Relaxed surfaces of NaZnTe2Cu (P3m1)

Miller indices refer to the conventional cell with roughly a = 4.4 Å, c = 7.5 Å. A slab's termination, or an adsorbate's site, needn't be the most stable one. Unless it was free, the lattice is the bulk crystal's, which may come from another functional.

A (10-11) slab (5 Cu, 5 Na, 10 Te and 5 Zn atoms), relaxed in r2SCAN with the first 12 atoms held:
25
Lattice="4.3614 0 0 2.1807 8.6951 0 0 0 30.7716" pbc="T T F"
Na 2.181 5.349 11.733
Te 4.361 2.936 11.967
Cu 2.181 2.501 13.155
Zn 4.361 7.595 14.214
Te 2.181 6.16 14.92
Na 4.361 3.708 15.135
Te 2.181 1.295 15.369
Cu 4.361 0.861 16.557
Zn 2.181 5.955 17.616
Te 4.361 4.52 18.322
Na 2.181 2.067 18.537
Te 2.181 8.349 18.771
Te 4.361 0.756 8.164
Zn 2.181 2.216 8.284
Na 4.361 7.015 8.394
Te 2.181 4.743 8.464
Cu 4.361 4.161 9.731
Zn 4.361 0.514 10.905
Te 4.361 7.78 11.515
Cu 4.361 7.795 20.001
Zn 4.361 4.282 21.002
Te 2.181 2.819 21.681
Na 4.361 0.413 21.939
Cu 2.181 5.371 21.996
Te 4.361 6.72 22.303

A (10-12) slab (6 Cu, 6 Na, 12 Te and 6 Zn atoms), relaxed in r2SCAN with the first 15 atoms held:
30
Lattice="4.3614 0 0 0 10.8814 0 0 0 31.2514" pbc="T T F"
Te 0 0.598 11.974
Na 2.181 2.963 12.506
Zn 2.181 6.943 12.847
Cu 2.181 10.695 12.967
Te 0 5.36 13.069
Te 2.181 8.857 14.693
Na 0 0.341 15.225
Zn 0 4.321 15.566
Cu 0 8.073 15.686
Te 2.181 2.738 15.787
Te 0 6.235 17.411
Na 2.181 8.6 17.944
Zn 2.181 1.699 18.284
Cu 2.181 5.451 18.404
Te 0 0.115 18.506
Te 0 10.543 7.727
Zn 2.181 0.992 8.272
Te 2.181 3.385 9.242
Na 0 5.651 9.608
Zn 0 9.475 10.131
Cu 0 2.459 10.218
Te 2.181 7.918 10.41
Te 2.181 3.611 20.208
Na 0 5.992 20.516
Zn 0 9.829 20.87
Cu 0 2.566 21.092
Te 2.181 8.24 21.23
Cu 2.181 10.538 22.296
Te 0 0.813 23.017
Na 2.181 2.874 23.166
